Relaxed structures: F-43m BeTe(110) on Fm-3m MgO(100)

3 cells of BeTe(110) on 8 of MgO(100), with [1-10] along [001]; the film is strained by +4.8% and −1.1% in the plane and −0.1% along its normal. The learned potential PET-MAD placed the film on the substrate, for up to three pairs of terminations. DFT then relaxed up to 6 Å on each side of the interface, with the rest of the substrate held and the rest of the film rigid, and the same atoms of each slab alone.

The interface (30 Be, 72 Mg, 72 O and 30 Te atoms), relaxed in r2SCAN+rVV10:
204
Lattice="2.9591 2.9591 0 -11.8363 11.8363 0 0 0 51.2" pbc="T T F"
O 1.477 1.479 6.56
Mg -0.003 2.959 6.575
Mg 2.956 2.959 6.575
O -1.482 4.438 6.56
O 1.477 4.438 6.56
Mg -2.962 5.918 6.575
Mg -0.003 5.918 6.575
O -4.441 7.397 6.56
O -1.482 7.397 6.56
Mg -5.921 8.877 6.575
Mg -2.962 8.877 6.575
O -7.4 10.357 6.56
O -4.441 10.356 6.56
Mg -8.88 11.836 6.575
Mg -5.921 11.836 6.575
O -7.4 13.316 6.56
Mg 1.477 1.479 8.664
O -0.003 2.958 8.682
O 2.956 2.958 8.682
Mg -1.482 4.439 8.664
Mg 1.477 4.439 8.664
O -2.962 5.918 8.682
O -0.003 5.918 8.682
Mg -4.441 7.397 8.664
Mg -1.482 7.397 8.664
O -5.921 8.877 8.682
O -2.962 8.877 8.682
Mg -7.4 10.357 8.664
Mg -4.441 10.357 8.664
O -8.88 11.836 8.682
O -5.921 11.836 8.682
Mg -7.4 13.316 8.664
O 1.478 1.479 10.776
Mg -0.002 2.959 10.758
Mg 2.957 2.959 10.758
O -1.481 4.438 10.776
O 1.478 4.438 10.776
Mg -2.961 5.918 10.758
Mg -0.002 5.918 10.758
O -4.44 7.397 10.776
O -1.481 7.397 10.776
Mg -5.92 8.877 10.758
Mg -2.961 8.877 10.758
O -7.4 10.356 10.776
O -4.44 10.356 10.776
Mg -8.879 11.836 10.758
Mg -5.92 11.836 10.758
O -7.4 13.315 10.776
O 0 0 12.858
Mg -1.479 1.479 12.858
Mg 1.48 1.48 12.858
O -2.959 2.959 12.858
O 0 2.959 12.858
Mg -4.439 4.439 12.858
Mg -1.48 4.439 12.858
O -5.918 5.918 12.858
O -2.959 5.918 12.858
Mg -7.398 7.398 12.858
Mg -4.439 7.398 12.858
O -8.877 8.877 12.858
O -5.918 8.877 12.858
Mg -10.357 10.357 12.858
Mg -7.398 10.357 12.858
O -8.877 11.836 12.858
Mg 0 0 14.951
O -1.479 1.479 14.951
O 1.48 1.48 14.951
Mg -2.959 2.959 14.951
Mg 0 2.959 14.951
O -4.439 4.439 14.951
O -1.48 4.439 14.951
Mg -5.918 5.918 14.951
Mg -2.959 5.918 14.951
O -7.398 7.398 14.951
O -4.439 7.398 14.951
Mg -8.877 8.877 14.951
Mg -5.918 8.877 14.951
O -10.357 10.357 14.951
O -7.398 10.357 14.951
Mg -8.877 11.836 14.951
O 0 0 17.043
Mg -1.479 1.479 17.043
Mg 1.48 1.48 17.043
O -2.959 2.959 17.043
O 0 2.959 17.043
Mg -4.439 4.439 17.043
Mg -1.48 4.439 17.043
O -5.918 5.918 17.043
O -2.959 5.918 17.043
Mg -7.398 7.398 17.043
Mg -4.439 7.398 17.043
O -8.877 8.877 17.043
O -5.918 8.877 17.043
Mg -10.357 10.357 17.043
Mg -7.398 10.357 17.043
O -8.877 11.836 17.043
Mg 0.001 0.001 19.14
O -1.479 1.48 19.144
O 1.481 1.481 19.143
Mg -2.959 2.959 19.14
Mg 0 2.96 19.14
O -1.48 4.439 19.144
Mg -2.96 5.918 19.142
O -4.439 7.397 19.145
O -1.48 7.397 19.145
Mg -8.877 8.877 19.141
Mg -5.918 8.876 19.141
Mg -2.96 8.877 19.141
O -10.356 10.357 19.144
O -7.397 10.357 19.144
O -4.439 10.356 19.145
Mg -8.876 11.836 19.14
O 0.004 0.003 21.239
Mg -1.477 1.48 21.242
Mg 1.483 1.483 21.24
O -2.957 2.958 21.239
O 0 2.961 21.24
Mg -1.479 4.44 21.243
O -2.962 5.916 21.245
Mg -4.439 7.396 21.246
Mg -1.482 7.396 21.245
O -8.878 8.88 21.242
O -5.919 8.874 21.242
O -2.96 8.876 21.242
Mg -10.356 10.358 21.243
Mg -7.396 10.357 21.244
Mg -4.44 10.355 21.244
O -8.875 11.836 21.239
Mg 0.002 0.008 23.327
Mg -2.959 2.961 23.313
Mg 0.005 2.957 23.325
Mg -2.964 5.915 23.342
Mg -8.873 8.879 23.33
Mg -5.924 8.879 23.327
Mg -2.958 8.873 23.32
Mg -8.875 11.838 23.314
O -10.346 13.323 23.338
O -1.481 1.483 23.377
O -1.471 4.436 23.367
O -4.442 7.398 23.386
O -1.486 7.391 23.354
O -4.441 10.348 23.359
O -10.356 10.358 23.389
O -7.399 10.365 23.357
Te -2.871 4.634 26.6
Te -6.85 8.525 26.612
Te -10.806 12.485 26.611
Be -0.625 5.338 27.16
Be -4.603 9.236 27.165
Be -8.546 13.195 27.156
Be 0.119 1.589 28.668
Te 0.636 4.043 28.708
Be -3.826 5.527 28.665
Te -3.315 7.97 28.708
Be -7.769 9.48 28.661
Te -7.26 11.923 28.702
Te -2.834 4.541 30.692
Be -0.386 5.054 30.704
Te -6.784 8.487 30.689
Be -4.334 8.996 30.701
Te -10.723 12.437 30.692
Be -8.275 12.946 30.7
Be 0.111 1.598 32.683
Te 0.623 4.046 32.681
Be -3.834 5.544 32.683
Te -3.323 7.992 32.681
Be -7.78 9.489 32.683
Te -7.268 11.937 32.681
Te -2.829 4.54 34.675
Be -0.382 5.05 34.676
Te -6.775 8.485 34.675
Be -4.327 8.996 34.676
Te -10.72 12.43 34.675
Be -8.273 12.941 34.676
Be 0.111 1.598 36.669
Te 0.623 4.046 36.668
Be -3.834 5.544 36.669
Te -3.323 7.992 36.668
Be -7.78 9.489 36.669
Te -7.268 11.937 36.668
Te -2.829 4.54 38.661
Be -0.382 5.05 38.663
Te -6.775 8.485 38.661
Be -4.327 8.996 38.663
Te -10.72 12.43 38.661
Be -8.273 12.941 38.663
Be 0.101 1.61 40.63
Be -3.844 5.555 40.63
Be -7.789 9.5 40.63
Te 0.616 4.053 40.651
Te -3.329 7.999 40.651
Te -7.275 11.944 40.651
Te -2.828 4.539 42.623
Te -6.774 8.484 42.623
Te -10.719 12.43 42.623
Be -0.376 5.046 42.689
Be -4.321 8.992 42.689
Be -8.267 12.937 42.689
Be -0.181 1.893 44.143
Be -4.126 5.838 44.143
Be -8.072 9.783 44.143
Te 0.551 4.12 44.751
Te -3.395 8.066 44.751
Te -7.34 12.011 44.751

The strained slab of F-43m BeTe(110) alone (30 Be and 30 Te atoms), relaxed in r2SCAN+rVV10:
60
Lattice="2.9591 2.9591 0 -11.8363 11.8363 0 0 0 32" pbc="T T F"
Te -2.9 4.62 6.923
Te -6.848 8.566 6.922
Te -10.794 12.51 6.921
Be -0.672 5.351 7.53
Be -4.621 9.297 7.531
Be -8.566 13.24 7.529
Be 0.116 1.602 8.981
Te 0.625 4.052 9.048
Be -3.83 5.548 8.983
Te -3.322 7.998 9.048
Be -7.776 9.495 8.983
Te -7.267 11.943 9.046
Te -2.835 4.553 11.018
Be -0.39 5.067 11.041
Te -6.783 8.499 11.018
Be -4.338 9.013 11.041
Te -10.726 12.445 11.017
Be -8.281 12.959 11.039
Be 0.109 1.604 13.011
Te 0.621 4.052 13.009
Be -3.837 5.55 13.011
Te -3.325 7.998 13.009
Be -7.782 9.495 13.011
Te -7.27 11.943 13.009
Te -2.832 4.546 15.002
Be -0.384 5.056 15.004
Te -6.777 8.491 15.002
Be -4.33 9.002 15.004
Te -10.722 12.436 15.002
Be -8.275 12.947 15.004
Be 0.109 1.604 16.997
Te 0.621 4.052 16.996
Be -3.837 5.55 16.997
Te -3.325 7.998 16.996
Be -7.782 9.495 16.997
Te -7.27 11.943 16.996
Te -2.832 4.546 18.989
Be -0.384 5.056 18.991
Te -6.777 8.491 18.989
Be -4.33 9.002 18.991
Te -10.722 12.436 18.989
Be -8.275 12.947 18.991
Be 0.099 1.616 20.958
Te 0.614 4.059 20.98
Be -3.846 5.561 20.958
Te -3.332 8.005 20.98
Be -7.792 9.506 20.958
Te -7.277 11.95 20.98
Te -2.83 4.545 22.951
Be -0.378 5.052 23.017
Te -6.776 8.49 22.951
Be -4.324 8.998 23.017
Te -10.721 12.436 22.951
Be -8.269 12.943 23.017
Be -0.183 1.899 24.471
Be -4.128 5.844 24.471
Be -8.074 9.789 24.471
Te 0.548 4.126 25.079
Te -3.397 8.072 25.079
Te -7.343 12.017 25.079
